Relaxed structures: P-3m1 Ta2C(10-10) on Pbcn BiVO4(010)

5 cells of Ta2C(10-10) on 3 of BiVO4(010), with [0001] along [100]; the film is strained by +1.7% and +1.6% in the plane and −1.1% along its normal. The learned potential PET-MAD placed the film on the substrate, for up to three pairs of terminations. DFT then relaxed up to 6 Å on each side of the interface, with the rest of the substrate held and the rest of the film rigid, and the same atoms of each slab alone.

The interface (24 Bi, 25 C, 96 O, 50 Ta and 24 V atoms), relaxed in r2SCAN+rVV10:
219
Lattice="5.0138 0 0 0 15.7701 0 0 0 50.4" pbc="T T F"
O 3.266 0.197 7.047
O 3.266 5.453 7.047
O 3.266 10.71 7.047
O 1.741 2.43 7.054
O 1.741 7.686 7.054
O 1.741 12.943 7.054
V 2.506 1.311 8.003
Bi 0.001 3.939 8.023
V 2.506 6.568 8.003
Bi 0.001 9.196 8.023
V 2.506 11.824 8.003
Bi 0.001 14.452 8.023
O 1.23 0.415 8.921
O 3.788 2.207 8.916
O 1.23 5.672 8.921
O 3.788 7.463 8.916
O 1.23 10.929 8.921
O 3.788 12.72 8.916
O 1.199 3.08 9.767
O 3.816 4.799 9.764
O 1.199 8.337 9.767
O 3.816 10.056 9.764
O 1.199 13.593 9.767
O 3.816 15.313 9.764
V 2.506 3.944 10.604
V 2.506 9.201 10.604
V 2.506 14.457 10.604
Bi 0 1.316 10.714
Bi 0 6.572 10.714
Bi 0 11.829 10.714
O 3.222 2.84 11.637
O 1.792 5.048 11.639
O 3.222 8.096 11.637
O 1.792 10.305 11.639
O 3.222 13.353 11.637
O 1.792 15.561 11.639
O 4.276 0.214 12.994
O 0.737 2.415 12.994
O 4.276 5.47 12.994
O 0.737 7.671 12.994
O 4.276 10.727 12.994
O 0.737 12.928 12.994
Bi 2.507 3.942 13.889
Bi 2.507 9.199 13.889
Bi 2.507 14.456 13.889
V 0 1.314 14.041
V 0 6.571 14.041
V 0 11.828 14.041
O 1.279 0.438 14.897
O 3.735 2.19 14.897
O 1.279 5.695 14.897
O 3.735 7.447 14.897
O 1.279 10.951 14.897
O 3.735 12.704 14.897
O 1.279 3.066 15.706
O 3.735 4.819 15.706
O 1.279 8.323 15.706
O 3.735 10.075 15.706
O 1.279 13.58 15.706
O 3.735 15.332 15.706
V 0 3.942 16.562
V 0 9.199 16.562
V 0 14.456 16.562
Bi 2.507 1.314 16.715
Bi 2.507 6.571 16.715
Bi 2.507 11.828 16.715
O 4.276 2.842 17.61
O 0.737 5.043 17.61
O 4.276 8.099 17.61
O 0.737 10.3 17.61
O 4.276 13.355 17.61
O 0.737 15.556 17.61
O 3.244 0.214 18.956
O 1.769 2.415 18.956
O 3.244 5.47 18.956
O 1.769 7.671 18.956
O 3.244 10.727 18.956
O 1.769 12.928 18.956
Bi 0 3.942 19.851
Bi 0 9.199 19.851
Bi 0 14.456 19.851
V 2.507 1.314 20.004
V 2.507 6.571 20.004
V 2.507 11.828 20.004
O 1.228 0.438 20.86
O 3.786 2.19 20.86
O 1.228 5.695 20.86
O 3.786 7.447 20.86
O 1.228 10.951 20.86
O 3.786 12.704 20.86
O 1.228 3.066 21.669
O 3.786 4.819 21.669
O 1.228 8.323 21.669
O 3.786 10.075 21.669
O 1.228 13.58 21.669
O 3.786 15.332 21.669
V 2.507 3.942 22.524
V 2.507 9.199 22.524
V 2.507 14.456 22.524
Bi 0 1.314 22.677
Bi 0 6.571 22.677
Bi 0 11.828 22.677
O 3.244 2.842 23.572
O 1.769 5.043 23.572
O 3.244 8.099 23.572
O 1.769 10.3 23.572
O 3.244 13.355 23.572
O 1.769 15.556 23.572
O 4.206 10.823 24.917
O 0.814 12.907 24.855
O 4.266 0.264 24.978
O 4.213 5.471 24.97
O 0.644 7.646 25.005
O 0.47 2.61 25.203
Bi 2.749 3.958 25.758
Bi 2.636 9.366 25.825
Bi 2.715 14.519 25.753
V 0.144 11.816 25.935
V 0.108 6.474 26.033
V 0.038 1.294 26.122
O 1.48 10.998 26.637
O 1.59 0.677 26.65
O 1.554 5.622 26.652
O 4.144 12.899 26.933
O 4.038 7.292 27.224
O 4.022 2.132 27.395
O 3.922 4.674 27.519
O 4.028 9.879 27.456
O 3.979 15.35 27.494
O 1.472 8.181 27.685
O 1.514 14.134 28
O 1.482 3.279 28.34
V 4.923 13.927 28.343
V 0.01 8.804 28.352
V 4.873 3.452 28.63
Bi 2.717 6.18 28.552
Bi 2.684 0.833 28.686
O 4.835 12.451 29.413
O 0.649 9.982 29.482
O 4.338 7.844 29.817
O 4.396 2.012 29.928
O 4.557 4.974 29.916
O 4.437 14.869 29.936
Bi 2.689 11.412 30.163
Ta 4.967 13.173 31.249
Ta 4.999 0.464 31.326
Ta 5.002 6.532 31.292
Ta 4.99 9.592 31.273
Ta 0.022 3.504 31.358
C 1.242 8.149 32.049
C 1.11 11.363 32.014
C 1.319 1.959 32.065
C 1.319 5.043 32.082
C 1.256 14.613 32.067
Ta 2.485 0.353 32.93
Ta 2.483 6.64 32.921
Ta 2.402 9.796 32.901
Ta 2.429 12.977 32.872
Ta 2.486 3.499 32.973
Ta 4.969 1.926 33.924
Ta 4.967 5.065 33.916
Ta 4.935 8.198 33.904
Ta 4.939 11.383 33.851
Ta 4.942 14.553 33.901
C 1.254 0.35 34.746
C 1.253 6.644 34.742
C 1.212 9.805 34.729
C 1.216 12.959 34.724
C 1.263 3.5 34.76
Ta 2.507 1.919 35.633
Ta 2.508 5.084 35.63
Ta 2.486 8.236 35.615
Ta 2.475 11.389 35.601
Ta 2.489 14.533 35.611
Ta 4.981 0.333 36.53
Ta 4.981 3.487 36.53
Ta 4.981 6.641 36.53
Ta 4.981 9.795 36.53
Ta 4.981 12.949 36.53
C 1.235 1.926 37.416
C 1.235 5.08 37.416
C 1.235 8.234 37.416
C 1.235 11.388 37.416
C 1.235 14.542 37.416
Ta 2.507 0.369 38.302
Ta 2.507 3.523 38.302
Ta 2.507 6.677 38.302
Ta 2.507 9.831 38.302
Ta 2.507 12.985 38.302
Ta 4.996 1.932 39.217
Ta 4.996 5.086 39.217
Ta 4.996 8.24 39.217
Ta 4.996 11.394 39.217
Ta 4.996 14.548 39.217
C 1.234 0.359 40.093
C 1.234 3.513 40.093
C 1.234 6.667 40.093
C 1.234 9.821 40.093
C 1.234 12.975 40.093
Ta 2.563 1.941 40.901
Ta 2.563 5.095 40.901
Ta 2.563 8.249 40.901
Ta 2.563 11.403 40.901
Ta 2.563 14.557 40.901
Ta 0.073 0.36 41.911
Ta 0.073 3.514 41.911
Ta 0.073 6.668 41.911
Ta 0.073 9.822 41.911
Ta 0.073 12.976 41.911
C 1.305 1.939 42.817
C 1.305 5.093 42.817
C 1.305 8.247 42.817
C 1.305 11.401 42.817
C 1.305 14.555 42.817
Ta 2.559 0.364 43.357
Ta 2.559 3.518 43.357
Ta 2.559 6.673 43.357
Ta 2.559 9.827 43.357
Ta 2.559 12.981 43.357

The strained slab of P-3m1 Ta2C(10-10) alone (25 C and 50 Ta atoms), relaxed in r2SCAN+rVV10:
75
Lattice="5.0138 0 0 0 15.7701 0 0 0 25.6" pbc="T T F"
Ta 4.948 0.336 6.844
Ta 4.948 3.49 6.844
Ta 4.948 6.644 6.844
Ta 4.948 9.798 6.844
Ta 4.948 12.952 6.844
C 1.226 1.914 7.372
C 1.226 5.068 7.372
C 1.226 8.222 7.372
C 1.226 11.376 7.372
C 1.226 14.53 7.372
Ta 2.443 0.337 8.286
Ta 2.443 3.491 8.286
Ta 2.443 6.645 8.286
Ta 2.443 9.799 8.286
Ta 2.443 12.953 8.286
Ta 4.97 1.911 9.288
Ta 4.97 5.065 9.288
Ta 4.97 8.219 9.288
Ta 4.97 11.373 9.288
Ta 4.97 14.527 9.288
C 1.278 0.337 10.129
C 1.278 3.491 10.129
C 1.278 6.645 10.129
C 1.278 9.799 10.129
C 1.278 12.953 10.129
Ta 2.533 1.919 11
Ta 2.533 5.073 11
Ta 2.533 8.227 11
Ta 2.533 11.381 11
Ta 2.533 14.535 11
Ta 0.001 0.327 11.911
Ta 0.001 3.482 11.911
Ta 0.001 6.636 11.911
Ta 0.001 9.79 11.911
Ta 0.001 12.944 11.911
C 1.269 1.92 12.797
C 1.269 5.074 12.797
C 1.269 8.229 12.797
C 1.269 11.383 12.797
C 1.269 14.536 12.797
Ta 2.541 0.363 13.683
Ta 2.541 3.517 13.683
Ta 2.541 6.671 13.683
Ta 2.541 9.825 13.683
Ta 2.541 12.979 13.683
Ta 0.016 1.926 14.598
Ta 0.016 5.08 14.598
Ta 0.016 8.234 14.598
Ta 0.016 11.388 14.598
Ta 0.016 14.542 14.598
C 1.268 0.353 15.474
C 1.268 3.507 15.474
C 1.268 6.662 15.474
C 1.268 9.815 15.474
C 1.268 12.97 15.474
Ta 2.596 1.935 16.282
Ta 2.596 5.09 16.282
Ta 2.596 8.244 16.282
Ta 2.596 11.398 16.282
Ta 2.596 14.552 16.282
Ta 0.107 0.354 17.292
Ta 0.107 3.509 17.292
Ta 0.107 6.663 17.292
Ta 0.107 9.817 17.292
Ta 0.107 12.971 17.292
C 1.338 1.933 18.198
C 1.338 5.087 18.198
C 1.338 8.241 18.198
C 1.338 11.395 18.198
C 1.338 14.549 18.198
Ta 2.593 0.359 18.738
Ta 2.593 3.513 18.738
Ta 2.593 6.667 18.738
Ta 2.593 9.821 18.738
Ta 2.593 12.975 18.738

The interface (24 Bi, 25 C, 96 O, 50 Ta and 24 V atoms), relaxed in r2SCAN+rVV10:
219
Lattice="5.0138 0 0 0 15.7701 0 0 0 50.4" pbc="T T F"
O 3.266 0.197 6.784
O 1.741 2.43 6.79
O 3.266 5.453 6.784
O 1.741 7.686 6.79
O 3.266 10.71 6.784
O 1.741 12.943 6.79
V 2.506 1.311 7.74
V 2.506 6.568 7.74
V 2.506 11.824 7.74
Bi 0.001 3.939 7.759
Bi 0.001 9.196 7.759
Bi 0.001 14.452 7.759
O 1.23 0.415 8.658
O 3.788 2.207 8.652
O 1.23 5.672 8.658
O 3.788 7.463 8.652
O 1.23 10.929 8.658
O 3.788 12.72 8.652
O 1.199 3.08 9.504
O 3.816 4.799 9.501
O 1.199 8.337 9.504
O 3.816 10.056 9.501
O 1.199 13.593 9.504
O 3.816 15.313 9.501
V 2.506 3.944 10.341
V 2.506 9.201 10.341
V 2.506 14.457 10.341
Bi 0 1.316 10.451
Bi 0 6.572 10.451
Bi 0 11.829 10.451
O 3.222 2.84 11.374
O 1.792 5.048 11.375
O 3.222 8.096 11.374
O 1.792 10.305 11.375
O 3.222 13.353 11.374
O 1.792 15.561 11.375
O 4.276 0.214 12.73
O 0.737 2.415 12.73
O 4.276 5.47 12.73
O 0.737 7.671 12.73
O 4.276 10.727 12.73
O 0.737 12.928 12.73
Bi 2.507 3.942 13.625
Bi 2.507 9.199 13.625
Bi 2.507 14.456 13.625
V 0 1.314 13.778
V 0 6.571 13.778
V 0 11.828 13.778
O 1.279 0.438 14.633
O 3.735 2.19 14.633
O 1.279 5.695 14.633
O 3.735 7.447 14.633
O 1.279 10.951 14.633
O 3.735 12.704 14.633
O 1.279 3.066 15.443
O 3.735 4.819 15.443
O 1.279 8.323 15.443
O 3.735 10.075 15.443
O 1.279 13.58 15.443
O 3.735 15.332 15.443
V 0 3.942 16.298
V 0 9.199 16.298
V 0 14.456 16.298
Bi 2.507 1.314 16.451
Bi 2.507 6.571 16.451
Bi 2.507 11.828 16.451
O 4.276 2.842 17.346
O 0.737 5.043 17.346
O 4.276 8.099 17.346
O 0.737 10.3 17.346
O 4.276 13.355 17.346
O 0.737 15.556 17.346
O 3.244 0.214 18.693
O 1.769 2.415 18.693
O 3.244 5.47 18.693
O 1.769 7.671 18.693
O 3.244 10.727 18.693
O 1.769 12.928 18.693
Bi 0 3.942 19.588
Bi 0 9.199 19.588
Bi 0 14.456 19.588
V 2.507 1.314 19.74
V 2.507 6.571 19.74
V 2.507 11.828 19.74
O 1.228 0.438 20.596
O 3.786 2.19 20.596
O 1.228 5.695 20.596
O 3.786 7.447 20.596
O 1.228 10.951 20.596
O 3.786 12.704 20.596
O 1.228 3.066 21.405
O 3.786 4.819 21.405
O 1.228 8.323 21.405
O 3.786 10.075 21.405
O 1.228 13.58 21.405
O 3.786 15.332 21.405
V 2.507 3.942 22.261
V 2.507 9.199 22.261
V 2.507 14.456 22.261
Bi 0 1.314 22.413
Bi 0 6.571 22.413
Bi 0 11.828 22.413
O 3.244 2.842 23.308
O 1.769 5.043 23.308
O 3.244 8.099 23.308
O 1.769 10.3 23.308
O 3.244 13.355 23.308
O 1.769 15.556 23.308
O 0.718 12.797 24.528
O 0.769 7.556 24.673
O 4.386 10.567 24.668
O 4.337 0.185 24.961
O 0.782 2.384 25.061
O 4.495 5.285 25.131
Bi 2.267 9.125 25.457
Bi 2.254 14.242 25.473
V 4.806 11.851 25.654
V 4.858 6.717 25.884
V 4.745 1.428 25.985
Bi 2.173 3.967 25.973
O 3.277 12.489 26.12
O 3.335 7.396 26.201
O 3.294 2.226 26.444
O 0.789 11.117 26.92
O 0.537 13.746 26.882
O 0.811 8.593 27.038
O 0.595 6.105 27.443
O 0.448 0.646 27.477
O 3.488 9.828 27.568
O 3.126 14.904 27.568
O 0.795 3.417 27.685
V 4.757 14.827 27.895
O 3.271 4.591 28.013
V 0.057 9.807 27.997
V 4.911 4.749 28.297
Bi 2.595 1.811 29.499
O 0.04 8.621 29.476
O 0.178 11.139 29.451
O 4.886 14.14 29.472
Bi 2.825 7.907 29.556
Bi 2.578 11.954 29.647
O 1.23 0.214 30.643
O 4.117 3.329 30.64
O 1.256 6.463 30.587
Ta 0.171 4.953 31.277
Ta 0.167 1.755 31.424
Ta 0.19 8.112 31.402
Ta 0.127 11.249 31.355
Ta 0.182 14.361 31.379
Ta 2.639 0.172 32.225
Ta 2.593 3.337 32.192
Ta 2.621 6.461 32.246
Ta 2.611 9.65 32.239
Ta 2.558 12.834 32.327
C 3.874 1.788 33.126
C 3.883 4.9 33.093
C 3.865 8.074 33.13
C 3.839 11.232 33.14
C 3.88 14.382 33.133
Ta 0.14 0.193 34.019
Ta 0.115 3.361 34.03
Ta 0.13 6.484 33.992
Ta 0.103 9.658 34.016
Ta 0.094 12.801 34.026
Ta 2.619 1.773 34.886
Ta 2.616 4.919 34.884
Ta 2.603 8.074 34.898
Ta 2.581 11.228 34.917
Ta 2.616 14.399 34.919
C 3.871 0.196 35.792
C 3.866 3.345 35.789
C 3.868 6.498 35.785
C 3.862 9.649 35.789
C 3.858 12.806 35.802
Ta 0.113 1.757 36.679
Ta 0.113 4.911 36.679
Ta 0.113 8.065 36.679
Ta 0.113 11.219 36.679
Ta 0.113 14.373 36.679
Ta 2.587 0.215 37.564
Ta 2.587 3.369 37.564
Ta 2.587 6.524 37.564
Ta 2.587 9.678 37.564
Ta 2.587 12.831 37.564
C 3.855 1.776 38.449
C 3.855 4.93 38.449
C 3.855 8.085 38.449
C 3.855 11.239 38.449
C 3.855 14.393 38.449
Ta 0.098 0.196 39.355
Ta 0.098 3.35 39.355
Ta 0.098 6.504 39.355
Ta 0.098 9.658 39.355
Ta 0.098 12.812 39.355
Ta 2.556 1.776 40.169
Ta 2.556 4.93 40.169
Ta 2.556 8.084 40.169
Ta 2.556 11.238 40.169
Ta 2.556 14.392 40.169
C 3.812 0.2 41.118
C 3.812 3.354 41.118
C 3.812 6.508 41.118
C 3.812 9.662 41.118
C 3.812 12.816 41.118
Ta 5.004 1.776 42.069
Ta 5.004 4.93 42.069
Ta 5.004 8.084 42.069
Ta 5.004 11.238 42.069
Ta 5.004 14.392 42.069
Ta 2.589 0.201 42.869
Ta 2.589 3.354 42.869
Ta 2.589 6.509 42.869
Ta 2.589 9.663 42.869
Ta 2.589 12.817 42.869
C 3.628 1.775 43.599
C 3.628 4.929 43.599
C 3.628 8.084 43.599
C 3.628 11.238 43.599
C 3.628 14.392 43.599

The strained slab of P-3m1 Ta2C(10-10) alone (25 C and 50 Ta atoms), relaxed in r2SCAN+rVV10:
75
Lattice="5.0138 0 0 0 15.7701 0 0 0 25.6" pbc="T T F"
Ta 0.313 1.78 6.774
Ta 0.314 4.936 6.775
Ta 0.312 8.09 6.773
Ta 0.314 11.243 6.775
Ta 0.313 14.399 6.774
Ta 2.682 0.206 7.51
Ta 2.683 3.36 7.51
Ta 2.682 6.514 7.51
Ta 2.682 9.668 7.51
Ta 2.683 12.822 7.509
C 3.935 1.782 8.371
C 3.935 4.936 8.371
C 3.935 8.09 8.372
C 3.935 11.244 8.371
C 3.935 14.399 8.371
Ta 0.164 0.205 9.302
Ta 0.164 3.359 9.302
Ta 0.164 6.513 9.302
Ta 0.164 9.667 9.302
Ta 0.164 12.821 9.302
Ta 2.641 1.786 10.132
Ta 2.641 4.94 10.132
Ta 2.641 8.094 10.132
Ta 2.641 11.248 10.132
Ta 2.641 14.402 10.132
C 3.887 0.205 11.056
C 3.887 3.359 11.056
C 3.887 6.513 11.056
C 3.887 9.667 11.056
C 3.887 12.821 11.056
Ta 0.141 1.77 11.927
Ta 0.141 4.924 11.927
Ta 0.141 8.078 11.927
Ta 0.141 11.232 11.927
Ta 0.141 14.386 11.927
Ta 2.615 0.229 12.812
Ta 2.615 3.383 12.812
Ta 2.615 6.537 12.812
Ta 2.615 9.691 12.812
Ta 2.615 12.845 12.812
C 3.883 1.79 13.698
C 3.883 4.944 13.698
C 3.883 8.098 13.698
C 3.883 11.252 13.698
C 3.883 14.406 13.698
Ta 0.126 0.209 14.603
Ta 0.126 3.363 14.603
Ta 0.126 6.517 14.603
Ta 0.126 9.671 14.603
Ta 0.126 12.825 14.603
Ta 2.584 1.789 15.417
Ta 2.584 4.944 15.417
Ta 2.584 8.097 15.417
Ta 2.584 11.252 15.417
Ta 2.584 14.405 15.417
C 3.841 0.214 16.367
C 3.841 3.368 16.367
C 3.841 6.522 16.367
C 3.841 9.676 16.367
C 3.841 12.83 16.367
Ta 0.019 1.789 17.318
Ta 0.019 4.943 17.318
Ta 0.019 8.097 17.318
Ta 0.019 11.251 17.318
Ta 0.019 14.405 17.318
Ta 2.617 0.214 18.117
Ta 2.617 3.368 18.117
Ta 2.617 6.522 18.117
Ta 2.617 9.676 18.117
Ta 2.617 12.83 18.117
C 3.656 1.789 18.848
C 3.656 4.943 18.848
C 3.656 8.097 18.848
C 3.656 11.251 18.848
C 3.656 14.405 18.848
